Relaxed structures: Fm-3m Ca(110) on Fd-3m CoAl2O4(110)

2 cells of Ca(110) on 1 of CoAl2O4(110), with [001] along [1-10]; the film is strained by +2.7% and +2.7% in the plane and −0.8% along its normal. The learned potential PET-MAD placed the film on the substrate, for up to three pairs of terminations. DFT then relaxed up to 6 Å on each side of the interface, with the rest of the substrate held and the rest of the film rigid, and the same atoms of each slab alone.

The interface (Al28Ca12Co14O56), relaxed in r2SCAN+rVV10:
110
Lattice="5.7049 0 0 0 8.0679 0 0 0 44.8" pbc="T T F"
O 2.859 3.457 7.243
O 2.854 6.868 7.723
Al 2.854 5.051 7.77
Co 2.853 2.072 8.547
O 1.371 0.87 8.994
O 4.334 0.868 8.996
O 1.527 5.236 8.998
O 4.176 5.238 9.001
Co 5.703 4.154 9.131
Al 1.568 7.185 9.066
Al 4.139 7.184 9.069
O 0.001 7.143 10.055
Al 0 1.057 10.194
O 2.852 6.906 10.345
O 0 2.91 10.5
O 2.853 3.168 10.499
Al 2.852 5.024 10.463
Co 2.852 0.091 11.847
O 1.244 1.122 11.78
O 4.46 1.121 11.779
Al 1.44 2.994 11.772
Al 4.265 2.995 11.772
O 1.56 4.929 11.807
O 4.144 4.93 11.807
Co 0 6.098 11.768
O 0 2.91 13.041
O 2.852 3.141 13.041
Al 0 1.008 13.205
Al 2.852 5.042 13.205
O 2.852 6.944 13.368
O 0 7.175 13.368
O 1.263 0.893 14.631
O 4.442 0.893 14.631
Co 2.852 2.017 14.631
Co 0 4.034 14.631
O 1.59 5.158 14.631
O 4.115 5.158 14.631
Al 1.426 7.059 14.631
Al 4.279 7.059 14.631
O 2.852 6.944 15.894
O 0 7.175 15.894
Al 0 1.008 16.057
Al 2.852 5.042 16.057
O 0 2.91 16.221
O 2.852 3.141 16.221
Co 2.852 0 17.483
O 1.263 1.124 17.483
O 4.442 1.124 17.483
Al 1.426 3.025 17.483
Al 4.279 3.025 17.483
O 1.59 4.927 17.483
O 4.115 4.927 17.483
Co 0 6.051 17.483
O 0 2.91 18.746
O 2.852 3.141 18.746
Al 0 1.008 18.91
Al 2.852 5.042 18.91
O 2.852 6.944 19.073
O 0 7.175 19.073
O 1.263 0.893 20.336
O 4.442 0.893 20.336
Co 2.852 2.017 20.336
Co 0 4.034 20.336
O 1.59 5.158 20.336
O 4.115 5.158 20.336
Al 1.426 7.059 20.336
Al 4.279 7.059 20.336
O 2.852 6.944 21.599
O 0 7.175 21.599
Al 0 1.008 21.762
Al 2.852 5.042 21.762
O 0 2.91 21.926
O 2.852 3.141 21.926
Co 2.851 0.017 23.168
O 1.258 1.12 23.19
O 4.444 1.115 23.17
Al 1.425 3.022 23.187
Al 4.27 3.016 23.186
O 1.584 4.932 23.197
O 4.122 4.933 23.198
Co 0.004 6.082 23.213
O 5.688 2.893 24.43
O 2.846 3.168 24.476
Al 5.694 1.022 24.643
Al 2.861 5.055 24.599
O 2.84 6.924 24.747
O 0.02 7.167 24.864
Co 0.064 4.134 25.838
O 4.35 0.897 25.928
O 1.259 0.937 26.027
Al 1.5 7.186 26.049
Al 4.209 7.158 26.007
Co 2.808 2.087 26.138
O 1.626 5.191 26.127
O 4.185 5.251 26.12
O 2.865 7.094 27.313
Al 2.904 4.913 27.441
Ca 5.472 1.665 27.705
O 3.357 3.14 27.678
Ca 5.663 5.32 28.428
Ca 2.767 7.23 29.551
Ca 2.825 3.211 29.875
Ca 5.648 1.02 31.701
Ca 5.635 5.049 31.991
Ca 2.786 2.997 33.801
Ca 2.786 7.031 33.801
Ca 5.637 0.978 35.732
Ca 5.637 5.012 35.732
Ca 2.785 2.993 37.568
Ca 2.785 7.027 37.568

The strained slab of Fm-3m Ca(110) alone (Ca12), relaxed in r2SCAN+rVV10:
12
Lattice="5.7049 0 0 0 8.0679 0 0 0 23.04" pbc="T T F"
Ca 5.504 0.925 6.791
Ca 5.504 4.958 6.793
Ca 2.653 2.945 8.611
Ca 2.652 6.979 8.611
Ca 5.505 0.93 10.531
Ca 5.505 4.964 10.532
Ca 2.652 2.945 12.482
Ca 2.652 6.979 12.482
Ca 5.503 0.925 14.413
Ca 5.503 4.959 14.413
Ca 2.651 2.94 16.249
Ca 2.651 6.974 16.249
